Relaxed structures from a DFT study of one H2O molecule in fluorosilicate glass (SiOF) with 7% F (modelled as Si36F8O68)

They can include metastable forms, forms that only their symmetry keeps from distorting, and reference structures, such as a clean host or a free molecule. Many lattices were held, and may come from another functional. Learned potentials proposed many of the starting structures, and made any amorphous part.

A cell of the film with one added H2O (8 F, 2 H, 69 O and 36 Si atoms), relaxed in r2SCAN+rVV10:
115
Lattice="11.9523 0.2526 0.0195 0.2552 12.1574 0.1109 0.0205 0.1107 12.0461" pbc="T T T"
O 4.316 2.649 0.088
Si 3.613 1.21 0.164
O 8.872 10.165 0.199
F 4.441 7.088 0.38
O 1.041 8.82 0.641
O 7.905 6.302 0.941
Si 7.435 10.057 0.946
O 9.399 0.991 0.977
O 10.54 8.273 1.103
O 3.85 10.395 1.097
O 3.433 0.75 1.714
O 7.424 8.7 1.808
Si 11.897 8.826 1.818
O 7.2 11.274 1.984
Si 7.6 7.17 2.267
Si 3.393 11.389 2.305
Si 9.784 1.059 2.537
O 11.483 10.235 2.504
O 11.34 0.683 2.746
O 1.844 11.181 2.678
O 0.604 7.601 2.899
O 6.213 6.698 2.964
O 9.51 2.532 3.128
F 3.564 4.424 3.246
Si 0.335 11.184 3.217
O 8.784 7.046 3.359
Si 7.669 11.53 3.507
O 9.145 12.165 3.5
O 4.234 11.065 3.637
F 6.385 0.38 4.04
O 4.438 8.476 3.991
O 11.095 6.246 4.35
Si 5.476 7.263 4.286
Si 0.234 7.17 4.408
O 7.689 10.167 4.369
O 9.056 4.687 4.477
Si 9.495 6.219 4.542
Si 9.114 3.095 4.583
Si 4.066 4.571 4.734
Si 4.233 9.904 4.746
O 12.184 11.209 4.834
O 7.648 2.58 5.027
O 5.157 3.432 5.015
O 4.687 6.042 4.968
O 1.519 6.622 5.211
O 11.546 8.673 5.22
O 6.606 7.893 5.284
Si 6.905 9.461 5.602
O 2.872 9.884 5.598
O 10.17 2.593 5.693
O 2.813 4.41 5.738
O 5.46 10.174 5.77
Si 6.485 3.267 5.897
Si 11.679 10.123 5.918
O 9.163 6.878 5.979
F 7.033 4.715 6.293
Si 1.849 5.534 6.356
O 10.234 10.531 6.51
O 0.042 0.959 6.896
O 7.756 9.636 6.939
O 0.534 4.865 6.978
Si 10.62 2.046 7.135
O 0.793 9.789 7.122
Si 2.373 10.161 7.108
O 6.191 2.436 7.228
F 2.6 6.312 7.525
O 2.526 11.731 7.481
F 2.261 2.137 7.608
Si 9.276 6.966 7.577
Si 9.21 9.89 7.59
Si 1.377 0.84 7.796
O 9.483 1.131 7.818
H 5.99 5.93 7.794
O 9.766 8.435 8.046
O 10.927 3.301 8.118
H 4.473 5.929 8.112
O 3.242 9.265 8.13
Si 11.471 4.807 8.211
O 5.288 5.418 8.219
O 10.26 5.852 8.165
F 7.826 6.736 8.179
Si 6.566 2.342 8.785
O 9.028 10.905 8.823
Si 8.7 0.335 8.999
O 7.156 0.844 9.049
O 7.778 3.374 9.179
O 0.897 0.755 9.319
F 0.277 4.717 9.564
O 5.286 2.712 9.706
Si 3.26 8.895 9.705
O 3.991 7.468 9.926
O 1.703 8.895 10.163
O 9.399 0.575 10.428
O 4.052 10.034 10.529
O 8.581 5.435 10.646
Si 8.138 3.893 10.681
Si 0.879 0.615 10.918
O 6.474 7.028 10.852
O 11.127 9.636 10.923
O 4.616 5.075 10.957
Si 4.905 6.66 10.994
Si 5.237 3.589 11.083
O 8.976 7.958 11.069
Si 0.759 9.615 11.25
O 9.368 3.064 11.293
O 4.539 0.2 11.445
Si 7.973 6.726 11.389
O 1.095 11.191 11.37
O 2.171 1.342 11.527
O 11.537 1.602 11.545
Si 9.929 1.581 11.568
O 6.788 3.717 11.583
Si 9.89 9.065 11.814
Si 4.746 10.751 11.786
O 6.25 10.177 11.924

A cell of the film with one added H2O (8 F, 2 H, 69 O and 36 Si atoms), relaxed in r2SCAN+rVV10:
115
Lattice="11.9523 0.2526 0.0195 0.2552 12.1574 0.1109 0.0205 0.1107 12.0461" pbc="T T T"
O 4.267 2.712 0.045
Si 3.603 1.244 0.16
O 8.873 10.158 0.206
F 4.378 6.888 0.4
O 1.048 8.769 0.643
O 7.923 6.28 0.941
Si 7.432 10.062 0.948
O 9.4 1.065 0.996
O 10.538 8.258 1.111
O 3.843 10.448 1.061
H 6.763 2.778 1.376
O 3.47 0.79 1.72
O 7.402 8.682 1.773
Si 11.903 8.791 1.825
O 7.194 11.265 1.997
O 6.846 2.329 2.231
Si 7.603 7.162 2.258
Si 3.4 11.419 2.293
O 11.515 10.213 2.499
Si 9.773 1.101 2.561
H 5.949 2.245 2.582
O 11.324 0.669 2.724
O 1.85 11.226 2.665
O 6.213 6.684 2.941
O 0.589 7.552 2.905
O 9.608 2.561 3.216
F 3.576 4.366 3.199
Si 0.337 11.186 3.202
O 8.785 7.059 3.353
Si 7.664 11.548 3.515
O 9.128 12.205 3.512
O 4.242 11.053 3.612
O 4.433 8.457 3.972
F 6.356 0.338 4.106
Si 5.476 7.246 4.267
O 11.069 6.23 4.387
Si 0.227 7.14 4.423
O 7.714 10.166 4.357
O 8.978 4.715 4.518
Si 9.121 3.125 4.638
Si 9.464 6.234 4.56
Si 4.069 4.535 4.689
Si 4.241 9.89 4.721
O 12.187 11.208 4.82
O 4.688 6.005 4.919
O 5.156 3.38 4.96
O 7.677 2.566 5.104
O 1.514 6.584 5.216
O 6.609 7.886 5.25
O 11.567 8.664 5.221
Si 6.919 9.451 5.579
O 2.88 9.881 5.574
O 2.822 4.375 5.701
O 5.471 10.162 5.74
O 10.175 2.696 5.786
Si 6.455 3.226 5.897
Si 11.688 10.121 5.906
O 9.128 6.914 5.985
F 6.871 4.685 6.389
Si 1.888 5.508 6.362
O 10.241 10.519 6.5
O 0.056 1.001 6.924
O 7.759 9.63 6.925
O 0.587 4.843 7.022
O 0.805 9.807 7.109
Si 2.384 10.178 7.081
Si 10.641 2.091 7.197
O 6.119 2.37 7.21
O 2.541 11.755 7.429
F 2.686 6.275 7.494
Si 9.256 6.964 7.586
Si 9.214 9.88 7.578
F 2.276 2.143 7.703
Si 1.392 0.836 7.816
O 9.511 1.154 7.868
O 10.266 5.847 8.127
O 9.761 8.43 8.056
O 3.249 9.298 8.118
O 10.974 3.312 8.216
Si 11.498 4.833 8.243
F 7.826 6.715 8.21
Si 6.547 2.284 8.753
O 9.047 10.898 8.812
Si 8.719 0.32 9.015
O 7.165 0.811 9.042
O 7.718 3.367 9.142
O 0.925 0.658 9.336
F 0.268 4.815 9.606
O 5.255 2.669 9.657
Si 3.272 8.951 9.695
O 4.006 7.533 9.952
O 1.719 8.953 10.166
O 9.377 0.547 10.465
O 4.062 10.109 10.498
Si 8.107 3.882 10.638
O 8.517 5.429 10.621
O 4.682 5.08 10.715
Si 0.865 0.596 10.939
O 6.458 7.067 10.899
O 11.132 9.624 10.936
Si 5.21 3.58 11.004
Si 4.895 6.665 10.976
O 8.982 7.947 11.072
O 9.339 3.061 11.241
Si 0.759 9.612 11.276
O 4.558 0.262 11.437
Si 7.965 6.729 11.394
O 2.153 1.337 11.55
O 11.524 1.627 11.51
O 1.059 11.191 11.46
Si 9.916 1.591 11.57
O 6.754 3.673 11.555
Si 9.891 9.056 11.825
Si 4.759 10.807 11.764
O 6.253 10.216 11.916

A cell of the film with one added H2O (8 F, 2 H, 69 O and 36 Si atoms), relaxed in r2SCAN+rVV10:
115
Lattice="11.9523 0.2526 0.0195 0.2552 12.1574 0.1109 0.0205 0.1107 12.0461" pbc="T T T"
O 4.285 2.695 0.061
Si 3.612 1.237 0.18
O 8.861 10.164 0.173
F 4.425 6.925 0.409
O 1.038 8.885 0.663
Si 7.436 10.063 0.94
O 9.395 1.007 1.008
O 7.914 6.286 0.96
O 10.545 8.319 1.131
O 3.841 10.442 1.098
O 3.48 0.785 1.737
O 7.431 8.697 1.79
Si 11.897 8.889 1.843
O 7.223 11.273 1.992
Si 7.59 7.172 2.27
Si 3.392 11.427 2.322
O 11.48 10.297 2.529
Si 9.777 1.084 2.569
O 1.838 11.214 2.66
O 11.337 0.737 2.789
O 6.185 6.723 2.944
O 0.602 7.655 2.92
F 3.71 4.356 3.072
O 9.474 2.558 3.153
Si 0.348 11.24 3.247
O 8.757 7.037 3.376
Si 7.679 11.52 3.519
O 9.144 12.181 3.53
O 4.239 11.059 3.641
O 4.391 8.465 4.023
F 6.385 0.366 4.054
Si 5.445 7.256 4.279
O 11.085 6.285 4.358
Si 0.226 7.21 4.425
O 7.691 10.151 4.371
Si 9.098 3.107 4.618
Si 4.058 4.528 4.599
O 9.061 4.703 4.561
Si 9.486 6.242 4.57
H 3.358 1.208 4.747
O 2.392 1.151 4.775
Si 4.218 9.908 4.762
H 2.099 2.063 4.916
O 4.658 5.991 4.897
O 12.186 11.24 4.858
O 7.618 2.623 5.048
O 5.092 3.364 5.009
O 1.51 6.656 5.229
O 11.541 8.704 5.245
O 6.579 7.878 5.274
O 2.706 4.347 5.469
Si 6.899 9.441 5.602
O 2.867 9.929 5.625
O 10.144 2.552 5.711
O 5.462 10.17 5.768
Si 6.423 3.256 5.906
Si 11.678 10.157 5.938
O 9.146 6.914 5.997
Si 1.866 5.475 6.268
F 6.836 4.725 6.361
O 10.225 10.55 6.526
O 0.061 0.973 6.906
O 0.562 4.809 6.921
O 7.757 9.615 6.937
O 0.787 9.824 7.146
Si 2.371 10.181 7.14
Si 10.628 2.036 7.155
O 6.156 2.396 7.227
F 2.755 6.097 7.418
F 2.297 2.164 7.577
Si 9.284 6.968 7.598
Si 9.206 9.883 7.595
O 2.541 11.727 7.589
Si 1.406 0.873 7.798
O 9.513 1.115 7.864
O 10.918 3.313 8.113
O 10.319 5.874 8.136
O 9.772 8.439 8.064
O 3.233 9.252 8.139
Si 11.507 4.804 8.175
F 7.861 6.694 8.228
Si 6.572 2.301 8.776
O 9.019 10.883 8.838
Si 8.716 0.308 9.027
O 7.17 0.818 9.055
O 7.759 3.363 9.166
O 0.92 0.881 9.326
F 0.338 4.716 9.515
O 5.282 2.682 9.679
Si 3.271 8.907 9.717
O 4.031 7.501 9.953
O 1.719 8.87 10.193
O 9.391 0.538 10.468
O 4.043 10.071 10.531
Si 8.133 3.871 10.673
O 8.566 5.415 10.657
O 4.697 5.07 10.766
Si 0.88 0.641 10.912
O 6.489 7.048 10.887
O 11.134 9.63 10.923
Si 5.243 3.573 11.046
Si 4.925 6.653 10.99
O 9.008 7.931 11.091
Si 0.764 9.625 11.246
O 9.361 3.04 11.277
O 1.096 11.204 11.289
O 4.544 0.24 11.447
Si 7.989 6.715 11.409
O 2.158 1.34 11.581
Si 9.924 1.564 11.589
O 11.53 1.592 11.563
O 6.783 3.677 11.576
Si 9.898 9.068 11.821
Si 4.738 10.788 11.788
O 6.237 10.201 11.934

A cell of the film with one added H2O (8 F, 2 H, 69 O and 36 Si atoms), relaxed in r2SCAN+rVV10:
115
Lattice="11.9523 0.2526 0.0195 0.2552 12.1574 0.1109 0.0205 0.1107 12.0461" pbc="T T T"
Si 3.602 1.275 0.157
O 8.92 10.128 0.196
F 4.415 6.954 0.348
O 1.097 8.782 0.695
O 7.912 6.26 0.943
Si 7.474 10.056 0.931
O 9.374 1.025 1.007
O 3.878 10.472 1.075
O 10.591 8.259 1.153
O 3.462 0.816 1.714
O 7.413 8.675 1.75
Si 11.945 8.814 1.876
O 7.266 11.256 1.992
Si 7.58 7.154 2.248
Si 3.418 11.449 2.301
O 11.534 10.249 2.509
Si 9.787 1.081 2.562
O 11.35 0.71 2.721
O 1.869 11.242 2.684
O 6.176 6.71 2.925
O 0.637 7.609 2.98
F 3.607 4.363 3.109
O 9.513 2.544 3.179
Si 0.355 11.223 3.215
O 8.758 7.035 3.343
Si 7.712 11.502 3.522
O 9.179 12.16 3.53
O 4.258 11.085 3.622
O 4.396 8.483 3.977
F 6.421 0.347 4.054
Si 5.423 7.25 4.253
O 11.068 6.304 4.409
O 7.714 10.128 4.367
O 9.053 4.71 4.538
Si 0.242 7.195 4.496
Si 9.098 3.115 4.628
Si 4.006 4.533 4.626
Si 9.465 6.251 4.558
Si 4.23 9.918 4.729
O 12.165 11.27 4.832
O 4.618 6.008 4.876
O 7.61 2.63 5.021
O 5.092 3.4 4.981
O 1.494 6.63 5.327
O 6.557 7.869 5.251
O 11.574 8.73 5.264
O 2.706 4.35 5.555
Si 6.897 9.423 5.585
O 2.87 9.937 5.587
O 5.467 10.168 5.746
O 10.119 2.59 5.756
Si 6.412 3.265 5.877
Si 11.68 10.191 5.932
O 9.071 6.949 5.96
F 6.845 4.724 6.354
Si 1.842 5.445 6.374
O 10.218 10.539 6.53
O 0.067 1.023 6.917
O 7.745 9.594 6.929
O 0.549 4.716 6.986
O 0.793 9.937 7.139
Si 2.386 10.251 7.095
Si 10.62 2.063 7.191
O 6.15 2.395 7.196
O 2.58 11.823 7.445
F 2.768 6.024 7.52
Si 9.198 6.944 7.56
Si 9.191 9.867 7.587
F 2.261 2.201 7.747
Si 1.393 0.882 7.826
O 9.527 1.086 7.87
O 9.75 8.405 8.05
O 10.155 5.771 8.056
O 3.232 9.349 8.131
O 10.895 3.301 8.191
Si 11.445 4.826 8.215
F 7.765 6.753 8.197
O 0.422 7.162 8.291
H 11.651 8.045 8.451
Si 6.563 2.294 8.743
O 9.01 10.861 8.837
Si 8.702 0.293 9.019
O 7.156 0.806 9.021
H 1.061 7.355 8.99
O 7.756 3.347 9.14
O 0.901 0.67 9.336
O 5.274 2.689 9.646
F 0.166 4.733 9.615
Si 3.332 8.977 9.697
O 4.088 7.563 9.895
O 1.788 8.892 10.222
O 9.347 0.519 10.476
O 4.096 10.138 10.509
Si 8.127 3.861 10.644
O 8.558 5.407 10.623
O 4.717 5.104 10.705
Si 0.872 0.585 10.938
Si 4.951 6.685 10.941
O 6.516 7.079 10.874
O 11.198 9.569 10.95
Si 5.234 3.595 11.002
O 9.056 7.901 11.1
O 9.353 3.033 11.257
Si 0.818 9.589 11.311
O 4.573 0.293 11.447
Si 8.006 6.703 11.397
O 1.116 11.168 11.436
O 2.151 1.339 11.543
O 11.511 1.556 11.541
O 6.772 3.679 11.544
Si 9.903 1.555 11.579
Si 9.948 9.022 11.849
Si 4.79 10.841 11.777
O 6.289 10.255 11.909
O 4.268 2.854 12.062

A cell of the film with one added H2O (8 F, 2 H, 69 O and 36 Si atoms), relaxed in r2SCAN+rVV10:
115
Lattice="11.9523 0.2526 0.0195 0.2552 12.1574 0.1109 0.0205 0.1107 12.0461" pbc="T T T"
Si 3.61 1.203 0.151
O 8.885 10.101 0.167
H 2.017 5.611 0.436
F 4.427 6.864 0.402
O 1.071 8.83 0.646
O 7.934 6.23 0.944
Si 7.45 10.008 0.917
O 9.406 0.965 0.975
O 10.569 8.241 1.106
O 3.856 10.405 1.065
O 3.468 0.751 1.708
O 7.421 8.639 1.762
Si 11.929 8.797 1.812
O 7.237 11.218 1.969
Si 7.606 7.119 2.252
Si 3.413 11.384 2.29
Si 9.791 1.029 2.536
O 11.513 10.204 2.511
O 11.349 0.661 2.739
O 1.863 11.192 2.672
O 6.211 6.652 2.936
O 0.628 7.56 2.891
O 9.502 2.5 3.13
F 3.556 4.358 3.178
Si 0.353 11.165 3.212
O 8.778 7.009 3.358
Si 7.696 11.468 3.495
O 9.164 12.124 3.497
O 4.259 11.026 3.609
F 6.409 0.315 4.031
O 4.437 8.431 3.972
O 11.092 6.223 4.346
Si 5.471 7.211 4.261
O 7.717 10.101 4.347
Si 0.239 7.143 4.402
O 9.052 4.657 4.504
Si 9.492 6.191 4.547
Si 9.101 3.063 4.584
Si 4.04 4.512 4.673
Si 4.249 9.865 4.72
O 0.245 10.942 4.811
O 4.67 5.977 4.908
O 7.625 2.569 5.011
O 5.113 3.356 4.977
O 1.514 6.598 5.222
O 11.552 8.655 5.196
O 6.606 7.836 5.255
Si 6.921 9.398 5.579
O 2.889 9.866 5.573
O 10.145 2.534 5.693
O 2.778 4.358 5.664
O 5.483 10.128 5.737
Si 6.435 3.208 5.874
Si 11.694 10.098 5.905
O 9.155 6.843 5.984
Si 1.867 5.494 6.347
F 6.876 4.665 6.35
O 10.249 10.493 6.508
O 0.045 0.92 6.884
O 7.773 9.577 6.915
O 0.554 4.828 6.986
Si 10.619 1.996 7.13
O 0.814 9.758 7.103
Si 2.394 10.134 7.087
O 6.162 2.344 7.194
F 2.667 6.221 7.501
O 2.538 11.707 7.459
F 2.264 2.114 7.569
Si 9.263 6.918 7.585
Si 9.223 9.834 7.575
Si 1.389 0.813 7.775
O 9.497 1.076 7.83
O 9.777 8.384 8.041
O 10.927 3.259 8.104
O 3.269 9.249 8.107
Si 11.472 4.763 8.194
O 10.264 5.806 8.16
F 7.827 6.681 8.199
Si 6.568 2.249 8.745
O 9.037 10.839 8.816
O 7.163 0.764 9.029
O 7.755 3.309 9.141
Si 8.967 12.422 9.109
O 0.928 0.749 9.304
O 5.275 2.636 9.645
F 0.267 4.65 9.567
Si 3.288 8.893 9.686
O 4.059 7.498 9.926
O 1.733 8.889 10.138
O 9.391 0.504 10.436
O 4.059 10.063 10.497
Si 8.121 3.826 10.646
O 8.547 5.37 10.626
O 4.699 5.034 10.716
Si 0.876 0.578 10.9
O 6.481 7.007 10.891
O 11.15 9.563 10.907
Si 5.233 3.536 11.006
Si 4.908 6.618 10.971
H 1.338 5.405 11.143
O 9.011 7.877 11.072
Si 0.778 9.569 11.235
O 9.355 3.006 11.255
O 1.07 11.159 11.337
O 4.563 0.215 11.432
Si 7.983 6.668 11.393
O 2.158 1.298 11.543
O 11.532 1.576 11.514
O 6.771 3.626 11.548
Si 9.925 1.531 11.556
O 1.751 6.118 11.649
Si 9.916 9.001 11.804
Si 4.76 10.761 11.759
O 6.257 10.17 11.904
O 4.282 2.783 12.069

A cell of the film with one added H2O (8 F, 2 H, 69 O and 36 Si atoms), relaxed in r2SCAN+rVV10:
115
Lattice="11.9523 0.2526 0.0195 0.2552 12.1574 0.1109 0.0205 0.1107 12.0461" pbc="T T T"
O 4.254 2.738 0.102
Si 3.608 1.275 0.245
O 8.855 10.129 0.189
F 4.436 7.007 0.444
O 1.06 8.854 0.669
O 9.446 1.034 1.036
O 7.91 6.259 0.968
Si 7.427 10.049 0.955
O 3.836 10.483 1.122
O 10.561 8.321 1.171
O 3.548 0.821 1.811
O 7.393 8.672 1.789
Si 11.93 8.872 1.863
O 7.245 11.258 2.011
Si 7.582 7.149 2.274
Si 3.435 11.463 2.363
O 11.546 10.293 2.542
Si 9.801 1.096 2.602
O 11.358 0.739 2.829
O 1.883 11.293 2.754
O 0.626 7.635 2.945
O 6.197 6.677 2.971
O 9.498 2.56 3.208
Si 0.371 11.243 3.28
F 3.352 4.402 3.421
O 8.765 7.032 3.366
Si 7.7 11.521 3.535
O 9.168 12.177 3.541
O 4.275 11.064 3.673
O 4.439 8.467 4.002
F 6.411 0.368 4.066
Si 5.473 7.251 4.298
O 11.074 6.279 4.374
Si 0.221 7.195 4.444
O 7.717 10.156 4.393
O 9.045 4.71 4.597
Si 9.474 6.247 4.577
Si 9.078 3.114 4.66
Si 3.993 4.587 4.849
Si 4.25 9.891 4.766
O 0.243 10.986 4.874
O 7.587 2.632 5.047
O 4.68 6.035 4.979
O 5.061 3.41 5.084
O 11.529 8.703 5.242
O 1.485 6.632 5.274
O 6.616 7.884 5.275
Si 6.922 9.444 5.618
O 2.884 9.871 5.61
O 10.101 2.57 5.786
O 5.477 10.153 5.792
Si 6.406 3.24 5.944
O 2.833 4.503 5.971
O 9.126 6.948 5.989
Si 11.684 10.139 5.962
F 6.853 4.685 6.45
Si 1.803 5.622 6.49
O 10.249 10.54 6.584
O 11.932 1.171 7.024
O 7.768 9.628 6.957
O 0.487 4.911 7.08
Si 2.388 10.162 7.118
Si 10.571 2.029 7.224
O 6.156 2.337 7.241
O 0.812 9.772 7.151
F 2.228 2.136 7.46
O 2.518 11.742 7.454
Si 9.18 6.98 7.593
Si 9.21 9.877 7.636
F 2.46 6.455 7.665
Si 1.379 0.838 7.807
O 9.437 1.124 7.918
O 10.109 5.799 8.145
O 9.747 8.415 8.092
O 10.918 3.291 8.189
F 7.727 6.788 8.178
O 3.271 9.314 8.16
Si 11.367 4.828 8.253
Si 6.54 2.273 8.802
H 2.742 3.341 8.948
O 9.012 10.872 8.883
Si 8.661 0.295 9.082
O 7.109 0.781 9.113
O 7.743 3.321 9.177
O 1.077 0.824 9.371
O 5.244 2.704 9.668
F 12.052 5.072 9.665
Si 3.282 8.963 9.737
O 2.664 3.531 9.893
H 1.963 4.189 9.988
O 4.045 7.564 9.988
O 1.723 8.92 10.19
O 9.339 0.541 10.518
O 8.487 5.408 10.634
O 4.027 10.14 10.555
Si 8.072 3.858 10.685
O 4.741 5.148 10.812
O 6.503 7.145 10.925
O 11.136 9.603 10.944
Si 0.89 0.641 10.958
Si 5.163 3.603 11.034
Si 4.945 6.726 11.03
O 9.053 7.889 11.119
O 9.318 3.06 11.307
Si 0.759 9.626 11.268
Si 7.984 6.714 11.422
O 1.026 11.212 11.354
O 4.541 0.293 11.485
O 11.512 1.647 11.477
Si 9.911 1.593 11.598
O 6.722 3.651 11.568
O 2.115 1.283 11.755
Si 4.736 10.841 11.814
Si 9.91 9.044 11.852
O 6.228 10.236 11.952

A cell of the film (8 F, 68 O and 36 Si atoms), relaxed in r2SCAN+rVV10:
112
Lattice="11.9523 0.2526 0.0195 0.2552 12.1574 0.1109 0.0205 0.1107 12.0461" pbc="T T T"
Si 3.598 1.252 0.142
O 8.892 10.149 0.19
F 4.385 6.915 0.388
O 1.065 8.773 0.651
Si 7.453 10.062 0.934
O 9.397 1.027 1.006
O 7.933 6.283 0.96
O 10.554 8.265 1.121
O 3.865 10.447 1.068
O 3.435 0.795 1.697
O 7.412 8.69 1.773
Si 11.917 8.807 1.832
O 7.243 11.27 1.986
Si 7.605 7.172 2.268
Si 3.411 11.426 2.29
O 11.522 10.234 2.494
Si 9.8 1.073 2.563
O 11.357 0.689 2.741
O 1.867 11.207 2.68
O 0.603 7.58 2.924
O 6.213 6.702 2.955
O 9.533 2.538 3.18
Si 0.356 11.191 3.212
F 3.498 4.394 3.257
O 8.781 7.072 3.371
Si 7.703 11.515 3.513
O 9.173 12.164 3.519
O 4.263 11.081 3.61
O 4.439 8.484 3.978
F 6.416 0.36 4.051
Si 5.468 7.262 4.277
O 11.074 6.249 4.388
Si 0.225 7.164 4.437
O 7.72 10.144 4.361
O 9.011 4.712 4.495
Si 9.097 3.121 4.615
Si 9.471 6.239 4.564
Si 4.03 4.565 4.731
Si 4.252 9.921 4.722
O 12.188 11.217 4.828
O 4.668 6.031 4.93
O 7.622 2.608 5.025
O 5.111 3.41 5.01
O 1.505 6.621 5.249
O 11.543 8.682 5.228
O 6.598 7.889 5.274
Si 6.918 9.451 5.594
O 2.891 9.918 5.576
O 5.482 10.186 5.743
O 10.129 2.644 5.759
O 2.806 4.42 5.772
Si 6.438 3.248 5.896
Si 11.688 10.134 5.918
O 9.123 6.891 5.998
F 6.888 4.698 6.385
Si 1.858 5.552 6.409
O 10.246 10.537 6.522
O 0.044 1.002 6.899
O 7.765 9.636 6.933
O 0.547 4.881 7.042
O 0.815 9.809 7.11
Si 2.392 10.194 7.086
Si 10.618 2.072 7.178
O 6.169 2.373 7.21
O 2.532 11.77 7.445
F 2.628 6.329 7.552
Si 9.239 6.963 7.599
Si 9.218 9.882 7.591
F 2.238 2.156 7.729
Si 1.363 0.842 7.818
O 9.505 1.131 7.864
O 9.765 8.428 8.053
O 3.262 9.315 8.118
O 10.941 3.308 8.179
O 10.228 5.84 8.165
F 7.802 6.744 8.219
Si 11.461 4.827 8.254
Si 6.57 2.29 8.762
O 9.043 10.887 8.834
Si 8.716 0.311 9.025
O 7.165 0.807 9.055
O 7.756 3.353 9.158
O 0.857 0.653 9.325
F 0.228 4.768 9.625
O 5.274 2.685 9.654
Si 3.294 8.952 9.692
O 4.043 7.54 9.935
O 1.743 8.935 10.171
O 9.385 0.545 10.469
O 4.075 10.112 10.501
O 8.539 5.418 10.641
Si 8.118 3.871 10.663
O 4.697 5.087 10.722
Si 0.86 0.587 10.931
O 6.481 7.067 10.909
O 11.155 9.607 10.933
Si 5.227 3.585 11.015
Si 4.916 6.669 10.974
O 9.008 7.928 11.08
O 9.352 3.051 11.274
Si 0.781 9.6 11.275
O 4.569 0.267 11.441
Si 7.984 6.717 11.409
O 1.08 11.18 11.45
O 2.161 1.333 11.499
O 11.528 1.602 11.545
Si 9.92 1.577 11.583
O 6.764 3.677 11.561
Si 9.913 9.044 11.822
Si 4.771 10.813 11.766
O 6.269 10.228 11.911
O 4.271 2.83 12.072
